Relaxed point defects in SrHfSe3 (Pnma)

Each is one defect in a periodic cell, named by the atoms that it adds and removes. Nearby atoms may have rearranged, and its site needn't be the most stable one. Unless it was free, the lattice is the bulk crystal's, which may come from another functional.

Se in place of one Sr atom (Hf12Se37Sr11, charge -1, atomic moments summing to 0.7 μB), relaxed in r2SCAN:
60
Lattice="9.0265 3.9572 0 0 11.8716 0 0 -3.9572 14.5276" pbc="T T T"
Se 7.525 14.802 0.036
Se 7.541 10.864 0.114
Se 7.517 6.919 0.165
Hf 2.957 2.908 0.833
Hf 2.86 10.858 0.842
Hf 3.034 6.829 0.863
Se 4.709 4.868 1.537
Se 4.613 8.901 1.524
Se 4.618 12.819 1.544
Se 0.583 10.071 2.042
Sr 8.342 4.922 2.573
Sr 8.559 9.128 2.605
Se 1.866 2.934 3.149
Se 2.058 6.927 3.191
Se 2.279 10.855 3.472
Se 6.458 6.923 4.113
Se 6.349 3.001 4.179
Se 6.339 10.872 4.185
Sr 3.962 4.936 4.675
Sr 4.137 1.057 4.807
Sr 4.136 8.805 4.824
Se 0.137 0.966 5.72
Se 0.128 4.945 5.731
Se 0.122 8.899 5.71
Hf 7.481 2.951 6.436
Hf 7.479 10.901 6.428
Hf 7.464 6.905 6.468
Se 3.019 2.965 7.104
Se 3.019 6.907 7.126
Se 3.03 10.862 7.134
Se 5.968 0.986 7.492
Se 5.962 4.954 7.468
Se 5.984 8.871 7.488
Hf 1.505 0.963 8.082
Hf 1.495 4.936 8.084
Hf 1.461 8.887 8.065
Se 8.845 2.972 8.82
Se 8.854 6.906 8.802
Se 8.832 10.857 8.819
Sr 4.997 2.956 9.841
Sr 4.964 6.903 9.871
Sr 4.98 10.856 9.858
Se 2.559 0.979 10.42
Se 2.549 4.913 10.415
Se 2.533 8.888 10.417
Se 7.072 0.989 11.341
Se 7.035 4.911 11.356
Se 7.025 8.865 11.351
Sr 0.494 -1.005 11.949
Sr 0.403 2.905 11.911
Sr 0.452 6.901 11.898
Se 4.319 -1.011 12.976
Se 4.342 2.94 12.976
Se 4.288 6.903 13.013
Hf 6.011 0.966 13.668
Hf 6.027 4.949 13.727
Hf 5.997 8.849 13.726
Se 1.59 4.822 14.082
Se 1.423 -2.958 14.328
Se 1.45 0.967 14.382

Se in place of one Sr atom (Hf12Se37Sr11, charge -3, atomic moments summing to 0.6 μB), loosely relaxed in r2SCAN:
60
Lattice="9.0265 3.9572 0 0 11.8716 0 0 -3.9572 14.5276" pbc="T T T"
Se 7.549 6.93 0.071
Hf 3.055 2.971 0.838
Hf 3.057 10.872 0.827
Hf 3.022 6.949 0.851
Se 4.737 4.966 1.508
Se 4.757 8.881 1.503
Se 4.691 12.878 1.641
Se 7.97 12.887 1.982
Sr 8.559 4.508 2.555
Sr 8.505 9.261 2.558
Se 1.888 2.98 3.135
Se 2.064 6.924 3.189
Se 2.122 10.862 3.203
Se 6.449 6.925 4.134
Se 6.267 3.001 4.268
Se 6.262 10.838 4.281
Sr 3.946 0.997 4.711
Sr 3.967 4.96 4.651
Sr 3.979 8.87 4.69
Se 0.105 0.966 5.731
Se 0.09 4.965 5.727
Se 0.076 8.912 5.718
Hf 7.442 2.952 6.478
Hf 7.429 6.926 6.464
Hf 7.442 10.915 6.476
Se 2.998 2.976 7.088
Se 3.004 6.931 7.088
Se 3.002 10.869 7.099
Se 5.924 0.985 7.518
Se 5.932 4.984 7.492
Se 5.958 8.878 7.542
Hf 1.491 0.97 8.073
Hf 1.49 4.961 8.061
Hf 1.468 8.894 8.053
Se 8.861 2.973 8.832
Se 8.871 6.934 8.818
Se 8.844 10.872 8.846
Sr 4.961 2.979 9.819
Sr 5.083 6.963 9.985
Sr 5.078 10.848 9.972
Se 2.569 0.947 10.403
Se 2.587 4.989 10.389
Se 2.564 8.917 10.404
Se 7.025 1.061 11.223
Se 7.049 4.892 11.228
Se 7.212 8.907 11.565
Sr 0.557 2.957 11.916
Sr 0.541 6.951 11.916
Sr 0.461 -1.002 12.002
Se 4.252 2.995 12.915
Se 4.484 -1.089 13.073
Se 4.5 7.041 13.087
Hf 5.988 1.039 13.588
Hf 6.022 4.905 13.593
Hf 6.465 8.92 14.183
Se 1.562 -2.959 14.363
Se 1.558 0.965 14.362
Se 1.503 4.974 14.365
Se 7.74 6.603 14.393
Se 7.725 11.241 14.368

Se in place of one Hf atom (Hf11Se37Sr12, charge -2), loosely relaxed in r2SCAN:
60
Lattice="9.0265 3.9572 0 0 11.8716 0 0 -3.9572 14.5276" pbc="T T T"
Se 7.549 6.915 0.188
Se 7.543 10.876 0.206
Se 7.538 14.829 0.216
Hf 2.939 2.959 0.795
Hf 2.949 6.934 0.773
Hf 2.955 10.89 0.804
Se 4.616 4.942 1.517
Se 4.631 8.897 1.526
Se 4.618 12.862 1.558
Sr 8.473 8.923 2.603
Sr 8.414 12.874 2.65
Sr 8.457 4.939 2.704
Se 1.866 2.989 3.101
Se 1.888 6.953 3.091
Se 1.893 10.874 3.13
Se 6.488 6.981 4.121
Se 6.361 10.904 4.133
Se 6.408 2.954 4.17
Sr 4.101 5.084 4.604
Sr 3.992 8.953 4.73
Sr 3.832 1.058 4.879
Se 0.14 5.004 5.664
Se 0.136 8.877 5.71
Se 0.223 0.937 5.753
Hf 7.568 2.966 6.538
Hf 7.647 6.878 6.469
Hf 7.48 10.876 6.473
Se 3.228 3.396 6.835
Se 3.049 7.051 7.058
Se 3.055 10.795 7.241
Se 5.877 0.951 7.373
Se 6.085 5.011 7.471
Se 6.039 8.85 7.469
Hf 1.671 4.972 7.941
Hf 1.426 8.888 8.143
Se 1.715 0.987 8.288
Se 0.012 2.97 8.755
Se 8.859 10.799 8.791
Se 8.617 2.624 8.887
Sr 5.037 2.953 9.719
Sr 5.028 6.92 9.812
Sr 5.041 10.835 9.799
Se 2.649 4.957 10.366
Se 2.668 0.954 10.501
Se 2.576 8.86 10.458
Se 7.071 0.919 11.423
Se 7.116 4.946 11.378
Se 7.11 8.874 11.412
Sr 0.553 2.966 11.849
Sr 0.485 -1.029 11.867
Sr 0.541 6.895 11.881
Se 4.362 -1.003 12.984
Se 4.373 2.964 12.962
Se 4.369 6.917 12.988
Hf 6.042 0.978 13.737
Hf 6.043 4.937 13.706
Hf 6.028 8.896 13.738
Se 1.44 -2.982 14.315
Se 1.449 0.989 14.289
Se 1.449 4.951 14.3

Se in place of one Hf atom (Hf11Se37Sr12, charge -4), relaxed in r2SCAN:
60
Lattice="9.0265 3.9572 0 0 11.8716 0 0 -3.9572 14.5276" pbc="T T T"
Se 7.567 6.951 0.283
Se 7.582 10.866 0.252
Se 7.591 14.843 0.321
Hf 2.968 6.941 0.747
Hf 2.943 2.974 0.765
Hf 2.927 10.917 0.751
Se 4.587 8.939 1.533
Se 4.61 4.959 1.565
Se 4.58 12.848 1.594
Sr 8.448 8.903 2.632
Sr 8.423 12.862 2.634
Sr 8.358 4.936 2.753
Se 1.839 2.968 3.071
Se 1.869 6.931 3.064
Se 1.826 10.886 3.055
Se 6.372 10.877 4.03
Se 6.338 2.917 4.137
Se 6.374 6.948 4.108
Sr 3.99 4.967 4.734
Sr 3.905 8.901 4.716
Sr 3.715 0.993 4.884
Se 0.149 4.947 5.632
Se 0.129 8.86 5.621
Se 0.177 0.962 5.711
Hf 7.592 2.985 6.449
Hf 7.614 6.853 6.438
Hf 7.452 10.849 6.373
Se 3.045 3.133 6.979
Se 2.983 10.748 6.997
Se 2.972 6.898 7.082
Se 5.905 8.889 7.237
Se 5.885 0.926 7.268
Se 6.007 4.944 7.383
Hf 1.509 4.821 8.03
Hf 1.503 8.991 7.993
Se 8.805 10.862 8.722
Se 8.606 2.657 8.778
Se 8.53 7.242 8.798
Se 1.486 1.389 9.644
Sr 5.418 10.787 9.633
Sr 5.116 2.902 9.7
Sr 5.028 6.92 9.692
Se 2.644 8.889 10.338
Se 2.641 4.941 10.384
Se 3.393 0.672 10.819
Se 7.032 4.954 11.395
Se 7.212 0.983 11.514
Se 7.134 8.947 11.512
Sr 0.685 -0.849 11.595
Sr 0.625 6.96 11.785
Sr 0.432 3.017 11.878
Se 4.438 2.979 13.034
Se 4.41 6.952 12.987
Se 4.486 -1.018 13.095
Hf 6.054 4.935 13.75
Hf 6.114 0.979 13.815
Hf 6.053 8.894 13.834
Se 1.478 -2.928 14.212
Se 1.482 0.999 14.232
Se 1.468 4.96 14.245

Se in place of one Hf atom (Hf11Se37Sr12, charge -1, atomic moments summing to 0.7 μB), loosely relaxed in r2SCAN:
60
Lattice="9.0265 3.9572 0 0 11.8716 0 0 -3.9572 14.5276" pbc="T T T"
Se 7.543 6.919 0.179
Se 7.545 10.876 0.193
Se 7.541 14.834 0.191
Hf 2.958 2.967 0.804
Hf 2.958 6.927 0.787
Hf 2.965 10.886 0.807
Se 4.635 4.947 1.53
Se 4.642 8.893 1.53
Se 4.634 12.862 1.55
Sr 8.475 4.942 2.648
Sr 8.474 8.914 2.601
Sr 8.458 12.866 2.619
Se 1.889 2.979 3.12
Se 1.896 6.934 3.109
Se 1.908 10.878 3.137
Se 6.412 2.953 4.141
Se 6.437 6.948 4.116
Se 6.385 10.895 4.139
Sr 4.02 4.998 4.662
Sr 3.977 8.922 4.703
Sr 3.913 1.018 4.799
Se 0.188 0.969 5.714
Se 0.149 4.974 5.686
Se 0.155 8.891 5.709
Hf 7.576 6.89 6.442
Hf 7.55 2.986 6.475
Hf 7.506 10.887 6.465
Se 3.173 3.195 7.009
Se 3.041 6.981 7.068
Se 3.113 10.822 7.215
Se 5.968 0.987 7.415
Se 6.026 4.98 7.437
Se 6.022 8.873 7.468
Hf 1.615 4.935 8.006
Hf 1.491 8.899 8.123
Se 1.607 0.979 8.219
Se 8.765 2.797 8.849
Se 8.933 6.921 8.781
Se 8.883 10.84 8.797
Sr 5.073 2.984 9.776
Sr 5.015 6.921 9.816
Sr 5.07 10.854 9.818
Se 2.628 0.985 10.416
Se 2.612 4.953 10.396
Se 2.593 8.88 10.448
Se 7.091 0.958 11.401
Se 7.111 4.951 11.381
Se 7.108 8.888 11.398
Sr 0.49 -1.019 11.912
Sr 0.523 2.977 11.9
Sr 0.54 6.909 11.903
Se 4.358 -0.993 12.971
Se 4.36 2.959 12.959
Se 4.355 6.924 12.981
Hf 6.037 0.98 13.725
Hf 6.032 4.943 13.705
Hf 6.029 8.896 13.725
Se 1.449 -2.975 14.337
Se 1.45 0.987 14.304
Se 1.449 4.951 14.328

Se in place of one Hf atom (Hf11Se37Sr12, charge -3, atomic moments summing to 0.7 μB), relaxed in r2SCAN:
60
Lattice="9.0265 3.9572 0 0 11.8716 0 0 -3.9572 14.5276" pbc="T T T"
Se 7.568 6.938 0.236
Se 7.561 10.875 0.225
Se 7.559 14.834 0.276
Hf 2.944 2.963 0.777
Hf 2.949 6.932 0.765
Hf 2.927 10.898 0.772
Se 4.597 8.923 1.532
Se 4.611 4.944 1.557
Se 4.59 12.848 1.572
Sr 8.478 8.91 2.611
Sr 8.435 12.86 2.628
Sr 8.415 4.939 2.72
Se 1.861 2.966 3.088
Se 1.892 6.939 3.092
Se 1.847 10.875 3.079
Se 6.359 2.93 4.133
Se 6.411 6.95 4.103
Se 6.389 10.889 4.07
Sr 4.011 4.964 4.731
Sr 3.985 8.914 4.73
Sr 3.792 0.993 4.879
Se 0.174 4.975 5.63
Se 0.149 8.878 5.641
Se 0.198 0.97 5.716
Hf 7.603 3.009 6.427
Hf 7.641 6.878 6.417
Hf 7.483 10.873 6.42
Se 3.074 3.125 7.007
Se 3.024 10.751 7.022
Se 3.032 6.932 7.068
Se 5.915 0.945 7.317
Se 5.977 8.888 7.328
Se 6.043 4.979 7.388
Hf 1.571 4.879 7.99
Hf 1.543 8.979 7.997
Se 8.866 10.875 8.728
Se 8.612 2.645 8.8
Se 8.656 7.236 8.795
Se 1.286 1.049 9.447
Sr 5.194 2.964 9.67
Sr 5.036 6.931 9.747
Sr 5.17 10.825 9.678
Se 2.643 4.904 10.371
Se 2.627 8.934 10.373
Se 3.169 0.951 10.807
Se 7.035 4.963 11.393
Se 7.134 0.945 11.47
Se 7.107 8.931 11.458
Sr 0.516 -0.946 11.773
Sr 0.497 2.948 11.799
Sr 0.596 6.925 11.799
Se 4.426 -1.01 13.036
Se 4.426 2.984 13.027
Se 4.384 6.94 12.981
Hf 6.079 0.985 13.793
Hf 6.042 4.951 13.752
Hf 6.038 8.9 13.784
Se 1.451 -2.956 14.256
Se 1.449 0.994 14.275
Se 1.455 4.943 14.256

Sr in place of one Se atom (Hf12Se35Sr13, charge +2), loosely relaxed in r2SCAN:
60
Lattice="9.0265 3.9572 0 0 11.8716 0 0 -3.9572 14.5276" pbc="T T T"
Se 7.571 6.888 0.192
Se 7.414 14.735 0.299
Se 7.292 11.07 0.387
Hf 2.741 3.381 0.603
Hf 2.844 10.475 0.566
Hf 2.954 6.917 0.742
Se 4.638 4.953 1.514
Se 4.674 8.828 1.517
Sr 5.042 12.977 2.042
Sr 8.635 4.96 2.515
Sr 8.369 8.967 2.576
Sr 8.854 12.91 2.637
Se 2.259 10.994 3.038
Se 2.245 2.832 3.065
Se 1.919 6.854 3.115
Se 6.471 6.892 4.045
Se 6.396 2.899 4.078
Se 6.325 11.007 4.092
Sr 4 8.87 4.648
Sr 4.004 4.946 4.655
Sr 3.808 0.981 5.208
Se 0.209 0.955 5.685
Se 0.161 4.955 5.654
Se 0.185 8.919 5.704
Hf 7.512 2.964 6.436
Hf 7.511 6.92 6.373
Hf 7.512 10.89 6.424
Se 3.031 6.93 7.096
Se 3.026 3.002 7.213
Se 3.018 10.831 7.212
Se 5.985 8.905 7.345
Se 5.984 4.941 7.354
Se 6.001 0.99 7.457
Hf 1.506 4.975 8.068
Hf 1.503 8.867 8.112
Hf 1.442 0.979 8.162
Se 8.806 2.953 8.812
Se 8.827 6.933 8.768
Se 8.819 10.884 8.787
Sr 4.993 6.908 9.751
Sr 4.989 10.892 9.805
Sr 5.071 2.971 9.863
Se 2.588 0.947 10.437
Se 2.589 4.986 10.394
Se 2.578 8.911 10.428
Se 7.215 8.908 11.148
Se 7.088 0.928 11.433
Se 7.081 5.006 11.418
Sr 0.617 2.953 11.781
Sr 0.419 -0.999 11.95
Sr 0.609 6.968 11.907
Se 4.325 2.971 12.928
Se 4.379 7.013 13.031
Se 4.355 -1.095 13.104
Hf 6.243 8.92 13.377
Hf 6.001 1.054 13.748
Hf 6.024 4.878 13.746
Se 1.272 4.819 14.205
Se 1.175 1.157 14.253
Se 1.699 -2.987 14.487

Sr in place of one Se atom (Hf12Se35Sr13, charge +4), loosely relaxed in r2SCAN:
60
Lattice="9.0265 3.9572 0 0 11.8716 0 0 -3.9572 14.5276" pbc="T T T"
Se 7.557 6.891 0.191
Se 7.456 14.718 0.296
Se 7.341 11.024 0.375
Hf 2.68 3.26 0.603
Hf 2.789 10.573 0.577
Hf 3.039 6.892 0.86
Se 4.596 4.879 1.495
Se 4.621 8.889 1.503
Sr 5.146 12.993 2.088
Sr 8.584 4.954 2.606
Sr 8.384 8.952 2.653
Sr 8.878 12.901 2.714
Se 2.29 11.029 3.036
Se 2.281 2.774 3.054
Se 1.981 6.849 3.17
Se 6.464 6.887 4.047
Se 6.442 2.91 4.086
Se 6.364 10.995 4.087
Sr 4.036 4.922 4.739
Sr 4.033 8.876 4.729
Sr 3.853 0.966 5.248
Se 0.234 0.945 5.7
Se 0.192 4.936 5.671
Se 0.217 8.908 5.723
Hf 7.531 6.903 6.382
Hf 7.536 10.875 6.439
Hf 7.541 2.949 6.468
Se 3.041 6.911 7.12
Se 3.048 2.982 7.231
Se 3.032 10.821 7.224
Se 6.007 8.893 7.35
Se 6.008 4.928 7.361
Se 6.023 0.976 7.458
Hf 1.523 4.947 8.088
Hf 1.525 8.852 8.127
Hf 1.464 0.969 8.179
Se 8.823 2.944 8.826
Se 8.834 6.915 8.778
Se 8.835 10.861 8.792
Sr 4.99 6.897 9.716
Sr 5.045 2.953 9.837
Sr 4.988 10.865 9.766
Se 2.603 4.963 10.428
Se 2.595 0.924 10.474
Se 2.593 8.9 10.451
Se 7.219 8.883 11.173
Se 7.063 0.902 11.409
Se 7.083 4.995 11.405
Sr 0.629 2.938 11.752
Sr 0.599 6.948 11.819
Sr 0.415 -1.026 11.869
Se 4.355 2.949 12.98
Se 4.376 7.008 13.062
Se 4.365 -1.136 13.154
Hf 6.25 8.889 13.39
Hf 6.048 1.001 13.715
Hf 6.041 4.887 13.696
Se 1.237 1.163 14.329
Se 1.335 4.787 14.299
Se 1.561 -2.999 14.408

Sr in place of one Se atom (Hf12Se35Sr13, charge +3, atomic moments summing to 0.6 μB), loosely relaxed in r2SCAN:
60
Lattice="9.0265 3.9572 0 0 11.8716 0 0 -3.9572 14.5276" pbc="T T T"
Se 7.568 6.873 0.184
Se 7.448 14.714 0.293
Se 7.315 11.041 0.383
Hf 2.71 3.317 0.617
Hf 2.833 10.511 0.589
Hf 2.992 6.896 0.809
Se 4.631 4.895 1.51
Se 4.672 8.854 1.519
Sr 5.098 13.026 2.07
Sr 8.628 4.95 2.577
Sr 8.376 8.95 2.629
Sr 8.881 12.899 2.685
Se 2.257 2.806 3.082
Se 2.271 10.989 3.06
Se 1.951 6.843 3.158
Se 6.437 2.903 4.096
Se 6.476 6.879 4.057
Se 6.353 11.007 4.091
Sr 4.023 4.928 4.7
Sr 4.023 8.869 4.688
Sr 3.832 0.961 5.232
Se 0.232 0.949 5.702
Se 0.184 4.94 5.669
Se 0.202 8.905 5.723
Hf 7.528 6.909 6.387
Hf 7.528 10.873 6.438
Hf 7.539 2.957 6.469
Se 3.038 6.913 7.115
Se 3.041 2.984 7.228
Se 3.035 10.823 7.223
Se 6.001 4.932 7.367
Se 5.996 8.891 7.351
Se 6.02 0.979 7.462
Hf 1.518 4.953 8.085
Hf 1.522 8.857 8.124
Hf 1.46 0.965 8.177
Se 8.821 2.941 8.839
Se 8.839 6.913 8.781
Se 8.839 10.871 8.798
Sr 4.994 6.894 9.733
Sr 4.99 10.868 9.784
Sr 5.063 2.956 9.853
Se 2.603 4.964 10.415
Se 2.589 8.895 10.447
Se 2.599 0.93 10.462
Se 7.221 8.888 11.164
Se 7.085 0.904 11.42
Se 7.097 4.988 11.417
Sr 0.632 2.94 11.773
Sr 0.432 -1.022 11.922
Sr 0.618 6.945 11.876
Se 4.357 2.943 12.96
Se 4.38 6.989 13.032
Se 4.357 -1.123 13.119
Hf 6.237 8.893 13.38
Hf 6.032 0.998 13.732
Hf 6.037 4.881 13.722
Se 1.205 1.153 14.298
Se 1.311 4.795 14.264
Se 1.654 -3.003 14.462

Hf in place of one Se atom (Hf13Se35Sr12, charge +2, atomic moments summing to 1.2 μB), relaxed in r2SCAN:
60
Lattice="9.0265 3.9572 0 0 11.8716 0 0 -3.9572 14.5276" pbc="T T T"
Se 7.574 6.915 0.255
Se 7.651 10.891 0.279
Se 7.619 14.893 0.273
Hf 2.919 3.161 0.738
Hf 2.604 10.73 0.721
Hf 2.966 6.908 0.771
Se 4.667 4.939 1.535
Hf 5.399 11.21 1.537
Se 4.529 8.798 1.581
Sr 8.519 4.97 2.636
Sr 8.647 8.862 2.625
Sr 8.682 12.902 2.651
Se 2.045 2.914 3.122
Se 1.933 6.893 3.139
Se 2.013 10.955 3.183
Se 6.335 10.98 4.01
Se 6.416 2.935 4.07
Se 6.433 6.983 4.089
Sr 4.022 4.965 4.674
Sr 3.905 8.89 4.756
Sr 3.896 1.056 4.856
Se 0.172 1.015 5.713
Se 0.157 4.989 5.703
Se 0.166 8.917 5.719
Hf 7.49 3.005 6.397
Hf 7.494 6.954 6.409
Hf 7.549 10.913 6.521
Se 3.034 3.002 7.137
Se 3.04 6.946 7.127
Se 3.03 10.9 7.134
Se 5.982 1.003 7.398
Se 5.985 4.974 7.4
Se 5.976 8.949 7.39
Hf 1.481 1.006 8.12
Hf 1.542 4.959 8.092
Hf 1.531 8.941 8.113
Se 8.831 2.983 8.801
Se 8.845 6.957 8.79
Se 8.84 10.909 8.805
Sr 5.056 2.99 9.84
Sr 5.039 6.938 9.827
Sr 5.024 10.896 9.834
Se 2.603 0.983 10.422
Se 2.602 4.996 10.428
Se 2.597 8.902 10.443
Se 7.157 8.887 11.312
Se 7.105 0.984 11.393
Se 7.063 4.988 11.428
Sr 0.564 2.943 11.812
Sr 0.475 -0.992 11.901
Sr 0.513 6.941 11.909
Se 4.4 -0.993 13.045
Se 4.377 2.951 12.979
Se 4.484 7.056 13.362
Hf 6.213 9.093 13.632
Hf 6.076 1.012 13.735
Hf 6.056 4.845 13.77
Se 1.355 4.767 14.232
Se 1.542 -2.902 14.349
Se 1.391 0.978 14.296

Hf in place of one Se atom (Hf13Se35Sr12, charge +4, atomic moments summing to 1.2 μB), loosely relaxed in r2SCAN:
60
Lattice="9.0265 3.9572 0 0 11.8716 0 0 -3.9572 14.5276" pbc="T T T"
Se 7.528 6.893 0.154
Se 7.474 14.824 0.257
Hf 2.778 10.717 0.398
Se 7.346 10.944 0.434
Hf 2.8 3.178 0.745
Hf 2.921 6.868 0.803
Se 4.599 4.927 1.52
Se 4.655 8.722 1.452
Hf 5.23 11.123 2.013
Sr 8.357 5.029 2.619
Sr 8.643 8.892 2.669
Sr 8.701 12.981 2.663
Se 2.697 11.173 2.977
Se 1.996 2.919 3.122
Se 1.95 7.013 3.153
Se 6.423 2.921 4.05
Se 6.433 7.006 4.084
Se 6.463 10.967 4.17
Sr 4.004 4.985 4.692
Sr 3.981 8.884 4.891
Sr 3.985 1.146 5.06
Se 0.225 0.996 5.662
Se 0.206 4.995 5.713
Se 0.221 8.934 5.708
Hf 7.535 3.005 6.394
Hf 7.539 6.941 6.403
Hf 7.652 10.908 6.643
Se 3.048 3.029 7.189
Se 3.052 6.946 7.151
Se 3.061 10.91 7.157
Se 6.055 1.011 7.432
Se 6.016 4.97 7.361
Se 6.034 8.943 7.406
Hf 1.476 1.003 8.127
Hf 1.549 4.961 8.112
Hf 1.559 8.962 8.128
Se 8.835 2.988 8.795
Se 8.844 6.949 8.784
Se 8.872 10.924 8.883
Sr 5.026 6.935 9.741
Sr 5.037 2.983 9.802
Sr 4.998 10.884 9.827
Se 2.603 0.971 10.42
Se 2.596 5 10.434
Se 2.583 8.902 10.448
Se 7.046 0.967 11.372
Se 7.142 4.996 11.372
Se 7.127 8.869 11.393
Sr 0.652 2.961 11.759
Sr 0.477 -1.016 11.863
Sr 0.454 6.94 11.922
Se 4.391 6.927 12.942
Se 4.31 2.939 12.953
Se 4.284 -1.047 13.059
Hf 6.028 4.81 13.6
Hf 6.041 8.992 13.623
Hf 6.024 0.971 13.693
Se 1.287 1.037 14.342
Se 1.285 4.788 14.303
Se 1.477 -2.957 14.38

Hf in place of one Se atom (Hf13Se35Sr12, charge +6), relaxed in r2SCAN:
60
Lattice="9.0265 3.9572 0 0 11.8716 0 0 -3.9572 14.5276" pbc="T T T"
Se 7.549 7.031 0.147
Se 7.606 10.969 0.198
Se 7.568 14.836 0.193
Hf 2.933 10.961 0.811
Hf 2.962 2.841 0.921
Hf 2.951 7.215 0.91
Se 4.528 5.045 1.202
Se 4.697 9.006 1.527
Se 4.692 12.894 1.521
Sr 8.535 5.002 2.586
Sr 8.329 8.962 2.586
Sr 8.496 12.935 2.66
Se 1.902 3.077 3.146
Se 1.873 6.949 3.116
Se 1.935 10.935 3.124
Se 6.429 3.049 4.043
Se 6.404 6.963 4.044
Se 6.414 10.943 4.083
Sr 3.997 1.048 4.708
Sr 4.043 5.006 4.668
Sr 3.955 8.965 4.733
Se 0.121 4.992 5.526
Se 0.179 1.075 5.626
Se 0.21 8.945 5.701
Hf 7.535 2.986 6.326
Hf 7.409 6.965 6.373
Hf 7.483 10.994 6.381
Se 3.046 6.905 7.18
Se 2.993 10.97 7.164
Se 5.988 1.041 7.346
Se 3.055 3.067 7.271
Se 5.971 8.968 7.328
Se 6.003 5.002 7.351
Hf 1.314 5.003 7.671
Hf 1.367 1.052 7.883
Hf 1.51 8.908 8.12
Se 8.816 3.031 8.772
Se 8.843 7.055 8.8
Se 8.874 10.843 8.816
Sr 5.449 2.996 9.658
Sr 5.018 10.889 9.66
Sr 5.269 7.065 9.752
Se 2.473 1.142 10.411
Se 2.588 8.895 10.424
Se 7.053 0.969 11.339
Se 7.076 5.002 11.36
Se 7.068 9.053 11.373
Sr 0.33 -1.031 11.823
Sr 0.182 3.06 11.931
Sr 0.452 7.048 11.955
Hf 3.242 1.089 12.752
Se 4.402 3.259 12.832
Se 4.417 -1.064 12.902
Se 4.351 6.99 12.917
Hf 6.073 5.166 13.716
Hf 6.073 8.844 13.71
Hf 6.355 1.018 13.775
Se 1.489 5.041 14.207
Se 1.449 -2.904 14.317
Se 1.301 1.051 14.276

Hf in place of one Se atom (Hf13Se35Sr12, charge -2), relaxed in r2SCAN:
60
Lattice="9.0265 3.9572 0 0 11.8716 0 0 -3.9572 14.5276" pbc="T T T"
Se 7.497 6.918 0.188
Se 7.493 10.869 0.174
Se 7.538 14.841 0.16
Hf 3.127 6.815 0.512
Hf 3.093 3.067 0.572
Hf 2.986 10.881 0.734
Se 4.625 12.865 1.546
Se 4.71 4.937 1.625
Se 4.612 8.888 1.566
Sr 8.535 4.959 2.429
Sr 8.563 12.837 2.463
Sr 8.515 8.902 2.563
Se 1.925 2.976 3.014
Se 1.913 6.897 2.979
Se 1.886 10.896 3.102
Se 6.46 2.98 4.108
Se 6.442 6.907 4.13
Se 6.427 10.875 4.107
Sr 3.944 1.005 4.585
Sr 3.846 4.944 4.594
Sr 3.868 8.876 4.581
Se 0.218 1 5.725
Se 0.2 4.926 5.705
Se 0.206 8.911 5.686
Hf 7.534 2.976 6.405
Hf 7.509 6.945 6.439
Hf 7.562 10.883 6.382
Se 3.075 2.944 7.145
Se 3.058 6.925 7.102
Se 3.073 10.912 7.145
Se 6.024 0.995 7.367
Se 5.998 4.958 7.391
Se 6.008 8.892 7.402
Hf 1.51 1.008 8.031
Hf 1.538 4.952 8.103
Hf 1.535 8.905 8.087
Se 8.9 2.997 8.827
Se 8.91 6.905 8.844
Se 8.87 10.884 8.796
Sr 5.263 2.993 9.739
Sr 5.201 10.861 9.726
Sr 5.005 6.929 9.908
Se 2.587 4.895 10.403
Se 2.578 8.969 10.396
Se 7.034 0.925 11.362
Se 7.054 4.99 11.381
Se 7.078 8.929 11.354
Sr 0.167 -1.073 12.021
Sr 0.505 6.919 11.972
Sr 0.204 3.038 12.056
Hf 3.118 0.975 12.326
Se 4.375 3.107 12.725
Se 4.373 -1.161 12.798
Se 4.369 6.939 12.991
Hf 5.765 0.991 13.733
Hf 5.914 4.814 13.803
Hf 6.015 8.97 13.796
Se 1.465 -2.96 14.287
Se 1.345 0.975 14.276
Se 1.483 4.938 14.284

Hf in place of one Se atom (Hf13Se35Sr12, charge +3, atomic moments summing to 1.9 μB), relaxed in r2SCAN:
60
Lattice="9.0265 3.9572 0 0 11.8716 0 0 -3.9572 14.5276" pbc="T T T"
Se 7.565 6.908 0.249
Se 7.639 10.895 0.308
Se 7.617 14.891 0.282
Hf 2.906 3.136 0.748
Hf 2.565 10.775 0.687
Hf 2.96 6.859 0.806
Se 4.654 4.935 1.534
Se 4.556 8.768 1.586
Hf 5.393 11.184 1.566
Sr 8.638 8.856 2.639
Sr 8.484 4.978 2.664
Sr 8.691 12.925 2.673
Se 2.045 2.901 3.123
Se 1.932 6.905 3.146
Se 2.078 10.977 3.154
Se 6.346 10.991 3.99
Se 6.415 2.936 4.064
Se 6.432 6.986 4.087
Sr 4.029 4.965 4.7
Sr 3.922 8.888 4.785
Sr 3.917 1.068 4.885
Se 0.186 1.01 5.707
Se 0.164 4.991 5.702
Se 0.178 8.926 5.716
Hf 7.491 3.009 6.394
Hf 7.505 6.95 6.405
Hf 7.574 10.92 6.542
Se 3.037 3.004 7.144
Se 3.042 6.948 7.13
Se 3.028 10.904 7.137
Se 5.989 1.002 7.39
Se 5.988 4.974 7.395
Se 5.989 8.957 7.376
Hf 1.478 1.013 8.122
Hf 1.547 4.956 8.092
Hf 1.536 8.947 8.114
Se 8.83 2.986 8.795
Se 8.837 6.964 8.79
Se 8.839 10.908 8.809
Sr 5.046 2.991 9.825
Sr 5.03 6.943 9.781
Sr 5.013 10.896 9.822
Se 2.601 0.982 10.425
Se 2.607 5.002 10.429
Se 2.596 8.904 10.445
Se 7.146 8.878 11.331
Se 7.089 0.986 11.383
Se 7.06 5.008 11.433
Sr 0.586 2.956 11.78
Sr 0.464 -0.982 11.864
Sr 0.502 6.943 11.864
Se 4.363 2.935 12.986
Se 4.399 -1.015 13.065
Se 4.475 7.042 13.379
Hf 6.218 9.087 13.647
Hf 6.081 1.002 13.718
Hf 6.045 4.812 13.744
Se 1.382 4.785 14.232
Se 1.497 -2.895 14.321
Se 1.393 0.98 14.309
